Relaxed structures from a DFT study of one C atom on free-standing monolayer h-BN with a single B vacancy

They can include metastable forms, forms that only their symmetry keeps from distorting, and reference structures, such as a clean host or a free molecule. Many lattices were held, and may come from another functional. Learned potentials proposed many of the starting structures, and made any amorphous part.

A sheet (35 B, 1 C and 36 N atoms, net moment 1 μB), relaxed in r2SCAN+rVV10:
72
Lattice="14.9898 0 0 -7.4949 12.9816 0 0 0 14" pbc="T T F"
B 2.479 0.004 6.922
B 4.986 0 6.888
B 7.493 0 6.884
B 10 0 6.894
B 12.507 0.004 6.927
N 2.495 1.442 6.943
N 4.992 1.442 6.909
N 7.493 1.442 6.903
N 9.994 1.442 6.915
N 12.491 1.442 6.949
B 1.242 2.147 6.924
B 13.744 2.147 6.927
B 3.744 2.163 6.922
B 6.243 2.163 6.91
B 8.743 2.163 6.912
B 11.243 2.163 6.927
N -1.244 3.593 6.89
N 1.241 3.593 6.889
N 3.744 3.605 6.911
N 6.243 3.606 6.919
N 8.743 3.606 6.919
N 11.243 3.605 6.913
B -2.495 4.32 6.892
B -0.002 4.322 6.879
B 2.492 4.32 6.892
B 4.993 4.327 6.911
B 7.493 4.327 6.919
B 9.993 4.327 6.911
N -2.499 5.766 6.874
N -0.002 5.766 6.863
N 2.495 5.766 6.878
N 4.994 5.77 6.903
N 7.493 5.771 6.917
N 9.992 5.77 6.901
B -3.749 6.491 6.882
B -1.251 6.489 6.861
B 1.247 6.489 6.864
B 3.745 6.491 6.885
B 6.244 6.492 6.91
B 8.743 6.493 6.909
N -3.752 7.937 6.871
N -1.252 7.933 6.851
N 1.248 7.933 6.854
N 3.748 7.937 6.876
N 6.244 7.936 6.91
N 8.742 7.936 6.909
B -5.002 8.662 6.888
B -2.502 8.656 6.858
B -0.002 8.655 6.85
B 2.498 8.656 6.862
B 4.999 8.662 6.89
B 7.493 8.657 6.923
N -5.007 10.11 6.885
N -2.504 10.099 6.858
N -0.002 10.098 6.851
N 2.5 10.099 6.862
N 5.003 10.109 6.888
N 7.493 10.098 6.946
B -3.754 10.821 6.874
B -1.253 10.819 6.859
B 1.249 10.819 6.862
B 3.75 10.821 6.879
B 6.256 10.831 6.925
B 8.731 10.831 6.924
N -3.765 12.262 6.885
N -1.256 12.261 6.873
N 1.252 12.261 6.877
N 3.761 12.261 6.891
N -0.002 1.405 6.955
N -6.281 12.28 6.954
N 6.277 12.279 6.955
C 14.988 0 7.15

A sheet (35 B, 1 C and 36 N atoms, net moment 1 μB), relaxed in r2SCAN+rVV10:
72
Lattice="14.9898 0 0 -7.4949 12.9816 0 0 0 14" pbc="T T F"
C -0.001 0 6.992
B 2.483 0.003 6.992
B 4.987 0 7
B 7.494 0 7.003
B 10 0 6.999
B 12.505 0.003 6.993
N -0.001 1.407 6.989
N 2.496 1.442 6.995
N 4.993 1.442 7.005
N 7.494 1.442 7.007
N 9.994 1.442 7.001
N 12.491 1.442 6.993
B 1.244 2.15 6.991
B 13.744 2.15 6.989
B 3.744 2.163 7.004
B 6.243 2.163 7.009
B 8.744 2.163 7.006
B 11.243 2.163 6.997
N -1.244 3.594 6.989
N 1.241 3.594 6.992
N 3.744 3.605 7.008
N 6.244 3.606 7.011
N 8.744 3.606 7.007
N 11.243 3.605 6.998
B -2.495 4.321 6.992
B -0.001 4.324 6.99
B 2.493 4.321 7.002
B 4.994 4.327 7.01
B 7.494 4.327 7.01
B 9.993 4.327 7.001
N -2.498 5.766 6.992
N -0.001 5.767 6.992
N 2.495 5.766 7.002
N 4.995 5.77 7.009
N 7.494 5.771 7.008
N 9.993 5.77 6.999
B -3.748 6.491 6.993
B -1.25 6.49 6.991
B 1.247 6.49 6.995
B 3.746 6.491 7.006
B 6.244 6.492 7.008
B 8.743 6.492 7.002
N -3.751 7.937 6.991
N -1.251 7.933 6.992
N 1.248 7.933 6.995
N 3.748 7.937 7.003
N 6.245 7.936 7.005
N 8.743 7.936 6.997
B -5.001 8.661 6.993
B -2.501 8.655 6.991
B -0.001 8.655 6.994
B 2.498 8.655 6.999
B 4.999 8.661 7.003
B 7.494 8.657 6.998
N -5.005 10.109 6.99
N -2.502 10.098 6.991
N -0.001 10.097 6.996
N 2.499 10.099 6.999
N 5.002 10.109 6.998
N 7.494 10.098 6.995
B -3.752 10.82 6.992
B -1.252 10.819 6.996
B 1.249 10.819 6.998
B 3.749 10.82 6.998
B 6.254 10.829 6.994
B 8.733 10.829 6.991
N -6.278 12.278 6.99
N -3.763 12.261 6.995
N -1.254 12.261 7
N 1.252 12.261 7
N 3.76 12.261 6.996
N 6.275 12.278 6.991
